Relaxed structures from a DFT study of Nb on Ru's site at the top of the slip by 1/3[-12-10] on (10-10) in Ru (P63/mmc)

They can include metastable forms and reference structures, such as a clean host or a free molecule. Learned potentials proposed many of the starting structures, and made any amorphous part.

A guest at one site (NbRu143), relaxed in r2SCAN with the slip held:
144
Lattice="5.4086 -8.5252 0 5.4086 8.5252 0 0.2704 0 21.2724" pbc="T T T"
Ru 5.408 -5.328 0.714
Ru 2.704 -1.066 0.711
Ru 5.409 -1.066 0.714
Ru 8.113 -1.065 0.712
Ru 2.704 3.197 0.711
Ru 5.409 3.198 0.714
Ru 8.113 3.196 0.712
Ru 5.408 7.459 0.714
Ru 4.056 -3.197 1.492
Ru 6.761 -3.197 1.493
Ru 1.352 1.066 1.49
Ru 4.056 1.066 1.491
Ru 6.76 1.066 1.496
Ru 9.466 1.066 1.497
Ru 4.056 5.328 1.492
Ru 6.761 5.328 1.493
Ru 4.055 -5.327 3.044
Ru 6.76 -5.329 3.045
Ru 1.352 -1.065 3.045
Ru 4.056 -1.065 3.045
Ru 6.762 -1.067 3.043
Ru 9.464 -1.067 3.044
Ru 4.056 3.197 3.045
Ru 6.762 3.198 3.043
Ru 5.407 -7.46 3.826
Ru 2.704 -3.194 3.83
Ru 5.409 -3.198 3.824
Ru 8.112 -3.199 3.83
Ru 2.703 1.066 3.834
Ru 5.412 1.066 3.825
Ru 8.112 1.066 3.825
Ru 5.409 5.329 3.824
Ru 5.407 -5.328 5.396
Ru 2.703 -1.057 5.413
Ru 5.412 -1.067 5.393
Ru 8.112 -1.07 5.403
Ru 2.703 3.188 5.413
Ru 5.412 3.198 5.393
Ru 8.112 3.201 5.403
Ru 5.407 7.46 5.396
Ru 4.056 -3.206 6.187
Ru 6.761 -3.192 6.183
Ru 1.351 1.066 6.191
Ru 4.062 1.066 6.166
Ru 6.761 1.066 6.198
Ru 9.461 1.066 6.187
Ru 4.056 5.337 6.187
Ru 6.761 5.323 6.183
Ru 4.056 -5.32 7.673
Ru 6.751 -5.305 7.667
Ru 1.342 -1.088 7.667
Ru 4.066 -1.087 7.658
Ru 6.762 -1.075 7.671
Ru 9.464 -1.074 7.673
Ru 4.066 3.219 7.658
Ru 6.762 3.206 7.671
Ru 5.35 -7.46 8.557
Ru 2.695 -3.174 8.563
Ru 5.415 -3.193 8.583
Ru 8.104 -3.22 8.563
Nb 2.723 1.066 8.64
Ru 5.446 1.066 8.569
Ru 8.12 1.066 8.555
Ru 5.415 5.324 8.583
Ru 4.336 -5.357 10.234
Ru 7.027 -5.257 10.244
Ru 1.618 -1.137 10.244
Ru 7.027 -1.074 10.229
Ru 4.326 -1.038 10.231
Ru 9.745 -1.036 10.234
Ru 4.326 3.17 10.231
Ru 7.027 3.205 10.229
Ru 5.713 -7.46 11.112
Ru 2.988 -3.205 11.125
Ru 5.659 -3.189 11.135
Ru 8.396 -3.189 11.125
Ru 5.683 1.066 11.127
Ru 8.375 1.066 11.125
Ru 5.659 5.32 11.135
Ru 2.96 1.066 11.173
Ru 5.679 -5.329 12.597
Ru 2.975 -1.075 12.6
Ru 5.679 -1.062 12.601
Ru 8.384 -1.062 12.594
Ru 2.975 3.206 12.6
Ru 5.679 3.194 12.601
Ru 8.384 3.193 12.594
Ru 5.679 7.46 12.597
Ru 4.326 -3.2 13.4
Ru 7.03 -3.193 13.392
Ru 1.617 1.066 13.411
Ru 4.333 1.066 13.411
Ru 7.033 1.066 13.394
Ru 9.736 1.066 13.386
Ru 4.326 5.332 13.4
Ru 7.03 5.324 13.392
Ru 4.326 -5.329 14.966
Ru 7.032 -5.325 14.968
Ru 1.623 -1.069 14.968
Ru 4.326 -1.069 14.971
Ru 7.031 -1.065 14.967
Ru 9.735 -1.064 14.966
Ru 4.326 3.2 14.971
Ru 7.031 3.197 14.967
Ru 5.68 -7.46 15.748
Ru 2.974 -3.198 15.749
Ru 5.679 -3.197 15.748
Ru 8.382 -3.196 15.749
Ru 2.975 1.066 15.75
Ru 5.677 1.066 15.747
Ru 8.384 1.066 15.746
Ru 5.679 5.329 15.748
Ru 5.678 -5.328 17.301
Ru 2.974 -1.066 17.301
Ru 5.679 -1.065 17.301
Ru 8.384 -1.065 17.3
Ru 2.974 3.197 17.301
Ru 5.679 3.197 17.301
Ru 8.384 3.196 17.3
Ru 5.678 7.46 17.301
Ru 4.326 -3.197 18.082
Ru 7.032 -3.196 18.083
Ru 1.622 1.066 18.083
Ru 4.327 1.066 18.083
Ru 7.033 1.066 18.083
Ru 9.734 1.066 18.084
Ru 4.326 5.329 18.082
Ru 7.032 5.327 18.083
Ru 4.327 -5.328 19.646
Ru 7.031 -5.328 19.646
Ru 1.623 -1.066 19.646
Ru 4.327 -1.066 19.646
Ru 7.031 -1.066 19.646
Ru 9.736 -1.066 19.646
Ru 4.327 3.197 19.646
Ru 7.031 3.197 19.646
Ru 5.68 -7.46 20.421
Ru 2.975 -3.197 20.418
Ru 5.679 -3.197 20.42
Ru 8.383 -3.197 20.418
Ru 2.975 1.066 20.419
Ru 5.678 1.066 20.421
Ru 8.383 1.066 20.415
Ru 5.679 5.328 20.42

A guest at one site (NbRu143), relaxed in r2SCAN with the slip held:
144
Lattice="5.4086 -8.5252 0 5.4086 8.5252 0 0.2704 0 21.2724" pbc="T T T"
Ru 5.409 -5.328 0.709
Ru 2.705 -1.066 0.712
Ru 5.408 -1.065 0.712
Ru 8.113 -1.065 0.712
Ru 2.705 3.197 0.709
Ru 5.408 3.197 0.716
Ru 8.113 3.197 0.716
Ru 5.408 7.459 0.712
Ru 4.056 -3.196 1.49
Ru 6.761 -3.197 1.495
Ru 1.352 1.065 1.495
Ru 4.057 1.065 1.489
Ru 6.761 1.065 1.493
Ru 9.464 1.065 1.49
Ru 4.057 5.329 1.489
Ru 6.761 5.329 1.493
Ru 4.059 -5.328 3.042
Ru 1.353 -1.067 3.046
Ru 4.057 -1.066 3.043
Ru 6.761 -1.064 3.046
Ru 9.466 -1.066 3.043
Ru 4.053 3.197 3.042
Ru 6.76 3.197 3.043
Ru 6.76 -5.328 3.053
Ru 5.409 -7.464 3.827
Ru 2.706 -3.2 3.824
Ru 5.409 -3.192 3.827
Ru 8.113 -3.192 3.83
Ru 2.704 1.061 3.83
Ru 5.407 1.069 3.825
Ru 8.115 1.069 3.824
Ru 5.407 5.325 3.825
Ru 5.382 -5.328 5.381
Ru 2.711 -1.079 5.398
Ru 5.406 -1.055 5.396
Ru 8.119 -1.053 5.398
Ru 2.729 3.197 5.379
Ru 5.405 3.197 5.402
Ru 8.112 3.197 5.399
Ru 5.406 7.449 5.396
Ru 4.058 -3.202 6.201
Ru 6.763 -3.188 6.195
Ru 1.355 1.057 6.195
Ru 4.054 1.072 6.198
Ru 6.759 1.068 6.195
Ru 9.467 1.07 6.201
Ru 4.054 5.321 6.198
Ru 6.759 5.326 6.195
Ru 4.038 -5.328 7.677
Nb 6.732 -5.328 7.748
Ru 1.359 -1.066 7.666
Ru 4.066 -1.064 7.654
Ru 6.767 -1.065 7.666
Ru 9.475 -1.068 7.654
Ru 4.068 3.197 7.676
Ru 6.764 3.197 7.668
Ru 5.383 -7.544 8.584
Ru 2.699 -3.177 8.561
Ru 5.383 -3.112 8.584
Ru 8.14 -3.126 8.583
Ru 2.732 0.994 8.583
Ru 8.107 1.045 8.561
Ru 5.412 1.066 8.566
Ru 5.412 5.328 8.566
Ru 4.348 -5.328 10.221
Ru 1.611 -1.062 10.235
Ru 7.02 -1.069 10.235
Ru 9.722 -1.083 10.238
Ru 4.313 -1.048 10.238
Ru 4.328 3.197 10.237
Ru 7.035 3.197 10.227
Ru 7.055 -5.328 10.287
Ru 5.676 -7.451 11.13
Ru 2.978 -3.202 11.117
Ru 5.676 -3.206 11.13
Ru 8.383 -3.206 11.135
Ru 2.974 1.074 11.135
Ru 5.679 1.071 11.124
Ru 8.387 1.071 11.117
Ru 5.679 5.323 11.124
Ru 5.674 -5.328 12.616
Ru 2.972 -1.067 12.593
Ru 5.677 -1.065 12.593
Ru 8.38 -1.064 12.593
Ru 2.988 3.197 12.627
Ru 5.682 3.197 12.599
Ru 8.383 3.197 12.594
Ru 5.677 7.459 12.593
Ru 4.324 -3.196 13.393
Ru 7.03 -3.195 13.398
Ru 1.622 1.063 13.398
Ru 4.329 1.06 13.396
Ru 7.032 1.065 13.391
Ru 9.733 1.065 13.393
Ru 4.329 5.334 13.396
Ru 7.032 5.329 13.391
Ru 4.328 -5.328 14.965
Ru 7.031 -5.328 14.972
Ru 1.622 -1.067 14.965
Ru 4.327 -1.066 14.964
Ru 7.03 -1.065 14.965
Ru 9.735 -1.065 14.964
Ru 4.326 3.197 14.963
Ru 7.033 3.197 14.963
Ru 5.678 -7.46 15.748
Ru 2.975 -3.197 15.747
Ru 5.678 -3.196 15.748
Ru 8.384 -3.195 15.748
Ru 2.975 1.064 15.748
Ru 5.679 1.067 15.748
Ru 8.384 1.066 15.747
Ru 5.679 5.327 15.748
Ru 5.679 -5.328 17.301
Ru 2.974 -1.066 17.3
Ru 5.679 -1.065 17.301
Ru 8.383 -1.065 17.3
Ru 2.975 3.197 17.3
Ru 5.681 3.197 17.304
Ru 8.382 3.197 17.302
Ru 5.679 7.459 17.301
Ru 4.326 -3.197 18.081
Ru 7.031 -3.196 18.08
Ru 1.622 1.064 18.08
Ru 4.327 1.066 18.082
Ru 7.031 1.065 18.079
Ru 9.735 1.066 18.081
Ru 4.327 5.328 18.082
Ru 7.031 5.328 18.079
Ru 4.329 -5.328 19.647
Ru 7.031 -5.328 19.644
Ru 1.623 -1.066 19.642
Ru 4.327 -1.066 19.645
Ru 7.031 -1.065 19.642
Ru 9.736 -1.066 19.645
Ru 4.324 3.197 19.647
Ru 7.031 3.197 19.64
Ru 5.68 -7.46 20.418
Ru 2.975 -3.198 20.421
Ru 5.68 -3.196 20.418
Ru 8.382 -3.196 20.418
Ru 2.973 1.065 20.418
Ru 5.678 1.067 20.421
Ru 8.384 1.067 20.421
Ru 5.678 5.327 20.421

A guest at one site (NbRu143), relaxed in r2SCAN with the slip held:
144
Lattice="5.4086 -8.5252 0 5.4086 8.5252 0 0.2704 0 21.2724" pbc="T T T"
Ru 5.409 -5.329 0.711
Ru 2.704 -1.066 0.711
Ru 5.41 -1.067 0.708
Ru 8.112 -1.067 0.709
Ru 2.704 3.197 0.711
Ru 5.41 3.198 0.708
Ru 8.112 3.198 0.709
Ru 5.409 7.46 0.711
Ru 4.056 -3.197 1.488
Ru 6.761 -3.198 1.495
Ru 1.352 1.066 1.495
Ru 4.061 1.066 1.491
Ru 6.761 1.066 1.489
Ru 9.461 1.066 1.49
Ru 4.056 5.328 1.488
Ru 6.761 5.329 1.495
Ru 4.058 -5.327 3.041
Ru 4.055 -1.068 3.042
Ru 6.761 -1.064 3.046
Ru 9.467 -1.067 3.041
Ru 4.055 3.199 3.042
Ru 6.761 3.196 3.046
Ru 6.761 -5.334 3.051
Ru 1.352 -1.06 3.051
Ru 5.403 -7.46 3.808
Ru 2.701 -3.204 3.82
Ru 5.412 -3.19 3.819
Ru 8.109 -3.19 3.82
Ru 2.71 1.066 3.808
Ru 5.403 1.066 3.828
Ru 8.118 1.066 3.827
Ru 5.412 5.321 3.819
Ru 5.392 -5.305 5.397
Ru 2.721 -1.09 5.399
Ru 5.408 -1.076 5.4
Ru 8.113 -1.075 5.4
Ru 2.721 3.222 5.399
Ru 5.408 3.207 5.4
Ru 8.113 3.206 5.4
Ru 5.392 7.436 5.397
Ru 4.055 -3.199 6.212
Ru 6.76 -3.206 6.198
Ru 4.091 1.066 6.203
Ru 6.761 1.066 6.189
Ru 9.432 1.066 6.202
Ru 4.055 5.33 6.212
Ru 6.76 5.337 6.198
Nb 1.355 1.066 6.261
Ru 4.067 -5.333 7.669
Ru 6.756 -5.289 7.705
Ru 1.348 -1.104 7.705
Ru 4.047 -1.068 7.668
Ru 6.764 -1.063 7.665
Ru 9.476 -1.061 7.669
Ru 4.047 3.199 7.668
Ru 6.764 3.194 7.665
Ru 5.37 -7.46 8.601
Ru 2.71 -3.237 8.57
Ru 8.118 -3.157 8.57
Ru 5.4 -3.141 8.569
Ru 2.748 1.066 8.611
Ru 5.42 1.066 8.563
Ru 8.102 1.066 8.561
Ru 5.4 5.273 8.569
Ru 7.035 -5.364 10.246
Ru 4.327 -5.317 10.232
Ru 4.325 -1.052 10.235
Ru 7.029 -1.058 10.229
Ru 9.736 -1.077 10.232
Ru 1.626 -1.03 10.246
Ru 4.325 3.183 10.235
Ru 7.029 3.19 10.229
Ru 5.676 -7.46 11.145
Ru 2.97 -3.189 11.122
Ru 5.683 -3.202 11.118
Ru 8.379 -3.204 11.122
Ru 5.675 1.066 11.128
Ru 8.39 1.066 11.122
Ru 5.683 5.333 11.118
Ru 2.976 1.066 11.155
Ru 5.676 -5.325 12.598
Ru 2.979 -1.069 12.607
Ru 5.678 -1.068 12.595
Ru 8.382 -1.068 12.593
Ru 2.979 3.2 12.607
Ru 5.678 3.199 12.595
Ru 8.382 3.199 12.593
Ru 5.676 7.457 12.598
Ru 4.328 -3.199 13.39
Ru 7.031 -3.197 13.392
Ru 1.622 1.066 13.398
Ru 4.33 1.066 13.403
Ru 7.031 1.066 13.389
Ru 9.732 1.066 13.397
Ru 4.328 5.33 13.39
Ru 7.031 5.328 13.392
Ru 4.327 -5.328 14.965
Ru 7.03 -5.327 14.967
Ru 1.622 -1.066 14.967
Ru 4.327 -1.067 14.965
Ru 7.031 -1.066 14.964
Ru 9.735 -1.066 14.965
Ru 4.327 3.198 14.965
Ru 7.031 3.198 14.964
Ru 5.678 -7.46 15.749
Ru 2.975 -3.198 15.745
Ru 5.679 -3.197 15.746
Ru 8.384 -3.196 15.745
Ru 2.975 1.066 15.748
Ru 5.68 1.066 15.749
Ru 8.383 1.066 15.747
Ru 5.679 5.328 15.746
Ru 5.679 -5.328 17.299
Ru 2.975 -1.066 17.298
Ru 5.68 -1.066 17.299
Ru 8.383 -1.066 17.298
Ru 2.975 3.197 17.298
Ru 5.68 3.197 17.299
Ru 8.383 3.197 17.298
Ru 5.679 7.459 17.299
Ru 4.327 -3.197 18.08
Ru 7.031 -3.197 18.078
Ru 1.622 1.066 18.079
Ru 4.328 1.066 18.082
Ru 7.031 1.066 18.076
Ru 9.734 1.066 18.081
Ru 4.327 5.328 18.08
Ru 7.031 5.329 18.078
Ru 4.327 -5.328 19.645
Ru 7.031 -5.329 19.643
Ru 1.623 -1.065 19.643
Ru 4.326 -1.066 19.645
Ru 7.031 -1.065 19.644
Ru 9.736 -1.066 19.645
Ru 4.326 3.197 19.645
Ru 7.031 3.196 19.644
Ru 5.679 -7.46 20.415
Ru 2.975 -3.197 20.417
Ru 5.679 -3.197 20.417
Ru 8.383 -3.197 20.417
Ru 2.975 1.066 20.416
Ru 5.677 1.066 20.42
Ru 8.386 1.066 20.421
Ru 5.679 5.329 20.417

A guest at one site (NbRu143), relaxed in r2SCAN with the slip held:
144
Lattice="5.4086 -8.5252 0 5.4086 8.5252 0 0.2704 0 21.2724" pbc="T T T"
Ru 5.373 -5.328 0.706
Ru 2.704 -1.051 0.715
Ru 5.409 -1.066 0.7
Ru 8.113 -1.081 0.715
Nb 2.704 3.197 0.714
Ru 5.444 3.197 0.705
Ru 8.113 3.197 0.722
Ru 5.409 7.46 0.7
Ru 4.056 -3.19 1.499
Ru 6.743 -3.175 1.51
Ru 1.334 1.044 1.51
Ru 4.074 1.044 1.51
Ru 6.762 1.059 1.499
Ru 9.464 1.059 1.499
Ru 4.074 5.35 1.51
Ru 6.762 5.335 1.499
Ru 4.058 -5.328 3.056
Ru 6.751 -5.328 3.083
Ru 1.357 -1.073 3.062
Ru 4.051 -1.073 3.061
Ru 6.766 -1.058 3.062
Ru 9.46 -1.058 3.061
Ru 4.066 3.197 3.083
Ru 6.759 3.197 3.056
Ru 5.408 -7.463 3.843
Ru 2.704 -3.196 3.834
Ru 5.408 -3.193 3.843
Ru 8.113 -3.202 3.829
Ru 2.704 1.07 3.829
Ru 5.409 1.062 3.843
Ru 8.113 1.064 3.834
Ru 5.409 5.332 3.843
Ru 5.403 -5.328 5.416
Ru 2.704 -1.064 5.407
Ru 5.408 -1.066 5.415
Ru 8.113 -1.067 5.407
Ru 2.704 3.197 5.409
Ru 5.414 3.197 5.416
Ru 8.113 3.197 5.411
Ru 5.408 7.46 5.415
Ru 4.055 -3.195 6.21
Ru 6.759 -3.198 6.207
Ru 1.351 1.067 6.207
Ru 4.058 1.067 6.207
Ru 6.763 1.064 6.21
Ru 9.463 1.064 6.21
Ru 4.058 5.327 6.207
Ru 6.763 5.33 6.21
Ru 4.055 -5.328 7.676
Ru 6.762 -5.328 7.682
Ru 1.354 -1.064 7.678
Ru 4.055 -1.064 7.679
Ru 6.762 -1.067 7.678
Ru 9.463 -1.067 7.679
Ru 4.054 3.197 7.682
Ru 6.763 3.197 7.676
Ru 5.409 -7.461 8.566
Ru 2.704 -3.198 8.567
Ru 5.409 -3.196 8.566
Ru 8.113 -3.197 8.568
Ru 2.704 1.066 8.568
Ru 5.409 1.066 8.566
Ru 8.113 1.067 8.567
Ru 5.409 5.328 8.566
Ru 4.327 -5.328 10.233
Ru 7.03 -5.328 10.234
Ru 1.622 -1.065 10.234
Ru 4.328 -1.066 10.233
Ru 7.03 -1.066 10.234
Ru 9.736 -1.066 10.233
Ru 4.329 3.197 10.232
Ru 7.031 3.197 10.234
Ru 5.679 -7.46 11.121
Ru 2.975 -3.196 11.12
Ru 5.679 -3.197 11.121
Ru 8.383 -3.197 11.12
Ru 2.975 1.066 11.12
Ru 5.679 1.066 11.121
Ru 8.383 1.065 11.12
Ru 5.679 5.328 11.121
Ru 5.679 -5.328 12.594
Ru 2.975 -1.065 12.59
Ru 5.679 -1.066 12.594
Ru 8.383 -1.066 12.59
Ru 2.975 3.197 12.591
Ru 5.679 3.197 12.595
Ru 8.383 3.197 12.588
Ru 5.679 7.46 12.594
Ru 4.327 -3.197 13.388
Ru 7.032 -3.197 13.387
Ru 1.623 1.065 13.387
Ru 4.326 1.065 13.387
Ru 7.031 1.066 13.388
Ru 9.735 1.066 13.388
Ru 4.326 5.329 13.387
Ru 7.031 5.328 13.388
Ru 4.328 -5.328 14.962
Ru 7.03 -5.328 14.956
Ru 1.623 -1.066 14.96
Ru 4.326 -1.066 14.96
Ru 7.032 -1.066 14.96
Ru 9.735 -1.066 14.96
Ru 4.328 3.197 14.956
Ru 7.03 3.197 14.962
Ru 5.678 -7.46 15.738
Ru 2.975 -3.196 15.742
Ru 5.678 -3.196 15.738
Ru 8.383 -3.197 15.743
Ru 2.975 1.066 15.743
Ru 5.68 1.065 15.738
Ru 8.383 1.065 15.742
Ru 5.68 5.329 15.738
Ru 5.677 -5.328 17.288
Ru 2.975 -1.069 17.294
Ru 5.679 -1.066 17.292
Ru 8.383 -1.062 17.294
Ru 2.974 3.197 17.296
Ru 5.681 3.197 17.288
Ru 8.383 3.197 17.289
Ru 5.679 7.459 17.292
Ru 4.327 -3.2 18.074
Ru 7.03 -3.192 18.075
Ru 1.622 1.06 18.075
Ru 4.328 1.06 18.074
Ru 7.031 1.069 18.074
Ru 9.736 1.069 18.074
Ru 4.328 5.333 18.074
Ru 7.031 5.325 18.074
Ru 4.331 -5.328 19.643
Ru 7.007 -5.328 19.62
Ru 1.614 -1.078 19.642
Ru 4.336 -1.078 19.642
Ru 7.022 -1.053 19.642
Ru 9.744 -1.053 19.642
Ru 4.351 3.197 19.62
Ru 7.027 3.197 19.643
Ru 5.683 -7.458 20.423
Ru 2.975 -3.197 20.422
Ru 5.683 -3.198 20.423
Ru 8.383 -3.171 20.4
Ru 2.975 1.04 20.4
Ru 5.675 1.067 20.423
Ru 8.383 1.066 20.422
Ru 5.675 5.327 20.423

A guest at one site (NbRu143), relaxed in r2SCAN with the slip held:
144
Lattice="5.4086 -8.5252 0 5.4086 8.5252 0 0.2704 0 21.2724" pbc="T T T"
Ru 5.397 -5.328 0.749
Ru 2.7 -1.072 0.726
Ru 5.413 -1.059 0.726
Ru 8.109 -1.059 0.726
Ru 2.715 3.197 0.749
Ru 5.406 3.197 0.719
Ru 8.116 3.197 0.719
Ru 5.413 7.453 0.726
Ru 4.056 -3.194 1.506
Ru 6.761 -3.201 1.493
Ru 1.352 1.07 1.493
Ru 4.056 1.063 1.506
Ru 6.761 1.065 1.499
Ru 9.465 1.063 1.506
Ru 4.056 5.331 1.506
Ru 6.761 5.329 1.499
Ru 4.051 -5.328 3.06
Ru 6.761 -5.328 3.053
Ru 1.352 -1.063 3.053
Ru 4.057 -1.066 3.059
Ru 6.761 -1.068 3.053
Ru 9.465 -1.065 3.059
Ru 4.062 3.197 3.06
Ru 6.761 3.197 3.06
Ru 5.408 -7.459 3.838
Ru 2.702 -3.195 3.84
Ru 5.408 -3.198 3.838
Ru 8.114 -3.197 3.838
Ru 2.705 1.066 3.838
Ru 5.411 1.064 3.839
Ru 8.11 1.064 3.84
Ru 5.411 5.33 3.839
Ru 5.408 -5.328 5.413
Ru 2.705 -1.065 5.41
Ru 5.408 -1.066 5.41
Ru 8.114 -1.066 5.41
Ru 2.705 3.197 5.413
Ru 5.406 3.197 5.407
Ru 8.115 3.197 5.408
Ru 5.408 7.46 5.41
Ru 4.057 -3.196 6.203
Ru 6.761 -3.197 6.204
Ru 1.352 1.066 6.204
Ru 4.056 1.065 6.203
Ru 6.761 1.066 6.204
Ru 9.465 1.065 6.203
Ru 4.056 5.329 6.203
Ru 6.761 5.328 6.204
Ru 4.056 -5.328 7.677
Ru 6.761 -5.328 7.676
Ru 1.352 -1.065 7.678
Ru 4.057 -1.065 7.677
Ru 6.761 -1.066 7.678
Ru 9.465 -1.066 7.677
Ru 4.057 3.197 7.676
Ru 6.76 3.197 7.679
Ru 5.409 -7.46 8.564
Ru 2.705 -3.197 8.564
Ru 5.409 -3.197 8.564
Ru 8.112 -3.197 8.564
Ru 2.703 1.066 8.564
Ru 5.408 1.067 8.566
Ru 8.114 1.066 8.564
Ru 5.408 5.327 8.566
Ru 4.328 -5.328 10.231
Ru 7.032 -5.328 10.23
Ru 1.622 -1.067 10.228
Ru 4.327 -1.066 10.231
Ru 7.031 -1.064 10.228
Ru 9.735 -1.065 10.231
Ru 4.326 3.197 10.231
Ru 7.031 3.197 10.227
Ru 5.68 -7.46 11.118
Ru 2.973 -3.198 11.119
Ru 5.68 -3.196 11.118
Ru 8.382 -3.196 11.118
Ru 2.974 1.064 11.118
Ru 5.68 1.066 11.119
Ru 8.382 1.067 11.119
Ru 5.68 5.327 11.119
Ru 5.679 -5.328 12.587
Ru 2.975 -1.066 12.591
Ru 5.679 -1.065 12.592
Ru 8.383 -1.066 12.591
Ru 2.975 3.197 12.587
Ru 5.677 3.197 12.594
Ru 8.385 3.197 12.595
Ru 5.679 7.459 12.592
Ru 4.326 -3.196 13.382
Ru 7.031 -3.196 13.388
Ru 1.622 1.065 13.388
Ru 4.328 1.065 13.382
Ru 7.031 1.066 13.387
Ru 9.735 1.065 13.382
Ru 4.328 5.329 13.382
Ru 7.031 5.328 13.387
Ru 4.326 -5.328 14.95
Ru 7.031 -5.328 14.961
Ru 1.623 -1.07 14.959
Ru 4.327 -1.066 14.955
Ru 7.031 -1.061 14.959
Ru 9.735 -1.066 14.955
Ru 4.328 3.197 14.95
Ru 7.031 3.197 14.955
Ru 5.677 -7.465 15.739
Ru 2.976 -3.2 15.739
Ru 5.677 -3.191 15.739
Ru 8.385 -3.192 15.739
Ru 2.976 1.06 15.739
Ru 5.678 1.069 15.739
Ru 8.384 1.069 15.739
Ru 5.678 5.325 15.739
Ru 5.657 -5.328 17.273
Ru 2.983 -1.078 17.294
Ru 5.67 -1.053 17.294
Ru 8.392 -1.053 17.294
Ru 2.996 3.197 17.274
Ru 5.674 3.197 17.296
Ru 8.388 3.197 17.295
Ru 5.67 7.447 17.294
Ru 4.331 -3.198 18.082
Ru 7.031 -3.172 18.057
Ru 1.623 1.04 18.057
Ru 4.323 1.067 18.082
Ru 7.031 1.066 18.081
Ru 9.739 1.067 18.082
Ru 4.323 5.327 18.082
Ru 7.031 5.328 18.081
Ru 4.29 -5.328 19.636
Nb 7.031 -5.328 19.642
Ru 1.623 -1.05 19.646
Ru 4.327 -1.066 19.631
Ru 7.031 -1.081 19.646
Ru 9.735 -1.066 19.631
Ru 4.364 3.197 19.636
Ru 7.031 3.197 19.654
Ru 5.661 -7.48 20.435
Ru 2.973 -3.189 20.424
Ru 5.661 -3.177 20.435
Ru 8.401 -3.177 20.436
Ru 2.993 1.046 20.436
Ru 5.681 1.058 20.423
Ru 8.381 1.058 20.424
Ru 5.681 5.336 20.423
